Relaxed structures: Pnma Cr3C(001) on I4/mcm Nb5Si3(100)

3 cells of Cr3C(001) on 2 of Nb5Si3(100), with [100] along [001]; the film is strained by +2.0% and −2.6% in the plane and +0.5% along its normal. The learned potential PET-MAD placed the film on the substrate, for up to three pairs of terminations. DFT then relaxed up to 6 Å on each side of the interface, with the rest of the substrate held and the rest of the film rigid, and the same atoms of each slab alone.

The interface (C36Cr108Nb60Si36), relaxed in r2SCAN+rVV10:
240
Lattice="5.0515 0 0 0 20.0617 0 0 0 40.96" pbc="T T F"
Nb 0.005 2.696 6.518
Nb 2.531 7.335 6.518
Nb 0.005 12.727 6.518
Nb 2.531 17.365 6.518
Si 1.268 5.016 6.943
Si 3.795 5.016 6.945
Si 1.268 15.047 6.943
Si 3.795 15.047 6.945
Nb 3.789 0.007 7.167
Nb 1.26 10.026 7.168
Nb 3.789 10.037 7.167
Nb 1.26 20.056 7.168
Nb 2.533 2.828 7.855
Nb 0.007 7.204 7.856
Nb 2.533 12.858 7.855
Nb 0.007 17.235 7.856
Si 0 1.645 8.799
Si 2.53 8.387 8.798
Si 0 11.676 8.799
Si 2.53 18.418 8.798
Nb 0.005 4.263 9.242
Nb 2.53 5.771 9.241
Nb 0.005 14.293 9.242
Nb 2.53 15.801 9.241
Nb 2.525 0.768 9.933
Nb 5.05 9.267 9.933
Nb 2.525 10.799 9.933
Nb 5.05 19.298 9.933
Si 2.525 3.377 10.443
Si 5.05 6.655 10.444
Si 2.525 13.408 10.443
Si 5.05 16.686 10.444
Nb 0 2.197 11.341
Nb 2.526 7.834 11.341
Nb 0 12.227 11.341
Nb 2.526 17.865 11.341
Si 1.263 0 12.107
Si 3.789 0 12.107
Nb 1.263 5.015 12.107
Nb 3.789 5.015 12.107
Si 1.263 10.031 12.107
Si 3.789 10.031 12.107
Nb 1.263 15.046 12.107
Nb 3.789 15.046 12.107
Nb 2.526 2.197 12.872
Nb 0 7.834 12.872
Nb 2.526 12.227 12.872
Nb 0 17.865 12.872
Si 0 3.365 13.757
Si 2.526 6.666 13.757
Si 0 13.396 13.757
Si 2.526 16.697 13.757
Nb 0 0.765 14.304
Nb 2.526 9.265 14.304
Nb 0 10.796 14.304
Nb 2.526 19.296 14.304
Nb 2.526 4.25 14.926
Nb 0 5.781 14.926
Nb 2.526 14.281 14.926
Nb 0 15.812 14.926
Si 2.571 11.67 15.428
Si 2.466 1.627 15.468
Si 0.052 8.378 15.456
Si 4.997 18.411 15.485
Nb 0.042 12.845 16.325
Nb 5.016 2.815 16.357
Nb 2.59 7.222 16.363
Nb 2.479 17.278 16.387
Nb 1.361 10.024 17.101
Nb 3.886 10.047 17.095
Si 1.27 15.056 17.118
Si 3.799 15.06 17.088
Nb 1.113 0.017 17.156
Si 1.265 5.028 17.159
Si 3.841 5.017 17.164
Nb 3.63 20.012 17.155
Nb 2.482 2.849 17.808
Nb 2.58 12.847 17.775
Nb 0.096 7.243 17.86
Nb 5.039 17.222 17.893
Si 0.15 11.646 18.785
Si 4.625 1.587 18.93
Si 2.701 8.469 18.851
Si 2.258 18.463 19.023
Nb 5.049 14.152 19.241
Nb 2.66 5.908 19.328
Nb 2.62 15.873 19.289
Nb 0.068 4.182 19.515
Nb 2.055 0.915 19.801
Nb 2.741 10.944 19.916
Nb 0.262 9.332 20.001
Nb 4.7 19.183 20.127
Si 2.431 13.526 20.235
Si 2.497 3.498 20.275
Si 0.195 6.753 20.376
Si 0.132 16.419 20.4
Cr 3.05 8.03 21.325
Cr 0.256 12.271 21.289
Cr 3.158 17.092 21.573
Cr 2.095 19.134 21.636
Cr 3.663 1.446 21.655
Cr 1.863 5.572 21.724
Cr 3.891 14.758 21.825
Cr 3.873 10.151 22.108
Cr 3.018 12.413 22.124
Cr 1.152 14.583 22.059
Cr 0.976 3.279 22.21
Cr 3.715 3.82 22.19
Cr 1.283 10.358 22.272
Cr 4.377 5.881 22.393
Cr 0.88 0.992 22.486
Cr 0.69 7.946 22.468
Cr 0.661 17.157 22.54
Cr 4.404 19.161 22.658
C 2.412 15.905 22.931
C 2.498 2.272 23.029
C 2.444 8.902 22.995
C 1.226 12.499 23.09
C 1.067 5.926 23.468
C 1.175 19.113 23.488
Cr 2.67 7.047 23.842
Cr 2.711 0.351 23.884
Cr 4.187 15.805 23.932
Cr 2.667 17.826 23.913
Cr 4.236 2.368 23.98
Cr 2.55 4.516 23.991
Cr 4.172 9.068 23.998
Cr 2.603 13.818 23.977
Cr 2.568 11.121 24.098
Cr 0.085 11.35 24.428
Cr 0.151 13.634 24.461
Cr 0.119 4.495 24.601
Cr 1.623 15.782 24.729
Cr 0.201 0.329 24.779
Cr 1.624 2.423 24.753
Cr 0.131 7.012 24.777
Cr 1.593 9.097 24.772
Cr 0.18 17.858 24.792
C 3.685 19.125 25.113
C 3.636 5.773 25.152
C 3.623 12.513 25.178
C 4.939 2.417 25.831
C 4.932 9.061 25.84
C 4.944 15.82 25.792
Cr 3.407 1.121 26.18
Cr 3.416 3.713 26.16
Cr 1.9 5.771 26.164
Cr 3.374 7.804 26.179
Cr 3.449 10.394 26.191
Cr 1.875 12.481 26.166
Cr 3.446 14.512 26.163
Cr 3.398 17.084 26.17
Cr 1.939 19.134 26.161
Cr 0.895 1.151 26.98
Cr 0.894 3.683 26.98
Cr 4.433 5.761 26.993
Cr 0.895 7.838 26.98
Cr 0.894 10.37 26.98
Cr 4.433 12.448 26.993
Cr 0.895 14.525 26.98
Cr 0.894 17.057 26.98
Cr 4.433 19.136 26.993
C 2.431 2.417 27.391
C 2.431 9.104 27.391
C 2.431 15.791 27.391
C 1.136 5.761 27.996
C 1.136 12.449 27.996
C 1.136 19.136 27.996
Cr 2.672 0.338 28.409
Cr 4.185 2.418 28.397
Cr 2.672 4.496 28.41
Cr 2.672 7.025 28.409
Cr 4.185 9.105 28.397
Cr 2.672 11.183 28.41
Cr 2.672 13.713 28.409
Cr 4.185 15.793 28.397
Cr 2.672 17.87 28.41
Cr 0.145 0.337 29.225
Cr 1.659 2.417 29.239
Cr 0.148 4.497 29.226
Cr 0.145 7.024 29.225
Cr 1.659 9.104 29.239
Cr 0.148 11.185 29.226
Cr 0.145 13.712 29.225
Cr 1.659 15.792 29.239
Cr 0.148 17.872 29.226
C 3.662 5.762 29.677
C 3.662 12.449 29.677
C 3.662 19.137 29.677
C 4.961 2.417 30.219
C 4.961 9.104 30.219
C 4.961 15.791 30.219
Cr 3.411 1.129 30.625
Cr 3.408 3.707 30.627
Cr 3.411 7.816 30.625
Cr 3.408 10.394 30.627
Cr 3.411 14.503 30.625
Cr 3.408 17.081 30.627
Cr 1.908 5.76 30.659
Cr 1.908 12.447 30.659
Cr 1.908 19.135 30.659
Cr 0.829 1.124 31.501
Cr 0.829 3.711 31.498
Cr 4.477 5.762 31.54
Cr 0.829 7.811 31.501
Cr 0.829 10.398 31.498
Cr 4.477 12.45 31.54
Cr 0.829 14.498 31.501
Cr 0.829 17.085 31.498
Cr 4.477 19.137 31.54
C 2.396 2.415 31.76
C 2.396 9.103 31.76
C 2.396 15.79 31.76
C 1.19 5.764 32.547
C 1.19 12.451 32.547
C 1.19 19.138 32.547
Cr 2.699 0.394 32.858
Cr 4.096 2.422 32.935
Cr 2.698 4.447 32.859
Cr 2.699 7.082 32.858
Cr 4.096 9.11 32.935
Cr 2.698 11.135 32.859
Cr 2.699 13.769 32.858
Cr 4.096 15.797 32.935
Cr 2.698 17.822 32.859
Cr 1.691 2.422 33.604
Cr 1.691 9.109 33.604
Cr 1.691 15.796 33.604
Cr 0.121 0.465 33.687
Cr 0.12 4.377 33.687
C 3.837 5.764 33.662
Cr 0.121 7.152 33.687
Cr 0.12 11.064 33.687
C 3.837 12.451 33.662
Cr 0.121 13.839 33.687
Cr 0.12 17.751 33.687
C 3.837 19.139 33.662
C 0.088 2.424 34.483
C 0.088 9.111 34.483
C 0.088 15.798 34.483
